Relaxed structures: AlN

A uniaxial stress strained AlN along [111]. Positive strain is tensile. The atoms and the rest of the lattice relaxed, so that the only stress is the imposed one.

AlN (F-43m), relaxed in SOGGA (VASP):
{"group": "F-43m", "cell": {"a": 4.372}, "sites": [["Al", "4a", 0, 0, 0], ["N", "4d", 0.25, 0.25, 0.75]]}

AlN (F-43m), -1.5% uniaxial strain along [111], relaxed in r2SCAN (VASP):
{"group": "R3m", "cell": {"a": 3.095, "c": 7.451}, "sites": [["Al", "3a", 0, 0, 0.0008], ["N", "3a", 0, 0, 0.7492]]}

AlN (F-43m), -1.5% uniaxial strain along [111], relaxed in PBEsol (VASP):
{"group": "R3m", "cell": {"a": 3.103, "c": 7.468}, "sites": [["Al", "3a", 0, 0, 0.0009], ["N", "3a", 0, 0, 0.7491]]}

AlN (F-43m), -1.5% uniaxial strain along [111], relaxed in SOGGA (VASP):
{"group": "R3m", "cell": {"a": 3.1, "c": 7.46}, "sites": [["Al", "3a", 0, 0, 0.0009], ["N", "3a", 0, 0, 0.7491]]}

AlN (F-43m), -1.5% uniaxial strain along [111], relaxed in LDA (GPAW):
{"group": "R3m", "cell": {"a": 3.085, "c": 7.424}, "sites": [["Al", "3a", 0, 0, 0.0009], ["N", "3a", 0, 0, 0.7491]]}

AlN (F-43m), -0.75% uniaxial strain along [111], relaxed in r2SCAN (VASP):
{"group": "R3m", "cell": {"a": 3.091, "c": 7.507}, "sites": [["Al", "3a", 0, 0, 0.9996], ["N", "3a", 0, 0, 0.2504]]}

AlN (F-43m), -0.75% uniaxial strain along [111], relaxed in PBEsol (VASP):
{"group": "R3m", "cell": {"a": 3.099, "c": 7.525}, "sites": [["Al", "3a", 0, 0, 0.0004], ["N", "3a", 0, 0, 0.7496]]}

AlN (F-43m), -0.75% uniaxial strain along [111], relaxed in SOGGA (VASP):
{"group": "R3m", "cell": {"a": 3.096, "c": 7.516}, "sites": [["Al", "3a", 0, 0, 0.0004], ["N", "3a", 0, 0, 0.7496]]}

AlN (F-43m), -0.75% uniaxial strain along [111], relaxed in LDA (GPAW):
{"group": "R3m", "cell": {"a": 3.081, "c": 7.481}, "sites": [["Al", "3a", 0, 0, 0.0004], ["N", "3a", 0, 0, 0.7496]]}

AlN (F-43m), +0.75% uniaxial strain along [111], relaxed in r2SCAN (VASP):
{"group": "R3m", "cell": {"a": 3.085, "c": 7.621}, "sites": [["Al", "3a", 0, 0, 0.0004], ["N", "3a", 0, 0, 0.2496]]}

AlN (F-43m), +0.75% uniaxial strain along [111], relaxed in PBEsol (VASP):
{"group": "R3m", "cell": {"a": 3.092, "c": 7.639}, "sites": [["Al", "3a", 0, 0, 0.0004], ["N", "3a", 0, 0, 0.2496]]}

AlN (F-43m), +0.75% uniaxial strain along [111], relaxed in SOGGA (VASP):
{"group": "R3m", "cell": {"a": 3.088, "c": 7.63}, "sites": [["Al", "3a", 0, 0, 0.9996], ["N", "3a", 0, 0, 0.7504]]}

AlN (F-43m), +0.75% uniaxial strain along [111], relaxed in LDA (GPAW):
{"group": "R3m", "cell": {"a": 3.074, "c": 7.594}, "sites": [["Al", "3a", 0, 0, 0.0004], ["N", "3a", 0, 0, 0.2496]]}

AlN (F-43m), +1.5% uniaxial strain along [111], relaxed in r2SCAN (VASP):
{"group": "R3m", "cell": {"a": 3.082, "c": 7.677}, "sites": [["Al", "3a", 0, 0, 0.0007], ["N", "3a", 0, 0, 0.2493]]}

AlN (F-43m), +1.5% uniaxial strain along [111], relaxed in PBEsol (VASP):
{"group": "R3m", "cell": {"a": 3.089, "c": 7.696}, "sites": [["Al", "3a", 0, 0, 0.0008], ["N", "3a", 0, 0, 0.2492]]}

AlN (F-43m), +1.5% uniaxial strain along [111], relaxed in SOGGA (VASP):
{"group": "R3m", "cell": {"a": 3.085, "c": 7.687}, "sites": [["Al", "3a", 0, 0, 0.0008], ["N", "3a", 0, 0, 0.2492]]}

AlN (F-43m), +1.5% uniaxial strain along [111], relaxed in LDA (GPAW):
{"group": "R3m", "cell": {"a": 3.07, "c": 7.651}, "sites": [["Al", "3a", 0, 0, 0.9992], ["N", "3a", 0, 0, 0.7508]]}

AlN (F-43m), +1.5% uniaxial strain along [111], other dimensions held, relaxed in r2SCAN (VASP):
{"group": "R3m", "cell": {"a": 3.088, "c": 7.677}, "sites": [["Al", "3a", 0, 0, 0.9994], ["N", "3a", 0, 0, 0.7506]]}

AlN (F-43m), +1.5% uniaxial strain along [111], other dimensions held, relaxed in PBEsol (VASP):
{"group": "R3m", "cell": {"a": 3.095, "c": 7.696}, "sites": [["Al", "3a", 0, 0, 0.9993], ["N", "3a", 0, 0, 0.7507]]}

AlN (F-43m), +1.5% uniaxial strain along [111], other dimensions held, relaxed in SOGGA (VASP):
{"group": "R3m", "cell": {"a": 3.092, "c": 7.687}, "sites": [["Al", "3a", 0, 0, 0.9993], ["N", "3a", 0, 0, 0.7507]]}

AlN (F-43m), +1.5% uniaxial strain along [111], other dimensions held, relaxed in LDA (GPAW):
{"group": "R3m", "cell": {"a": 3.077, "c": 7.651}, "sites": [["Al", "3a", 0, 0, 0.0007], ["N", "3a", 0, 0, 0.2493]]}
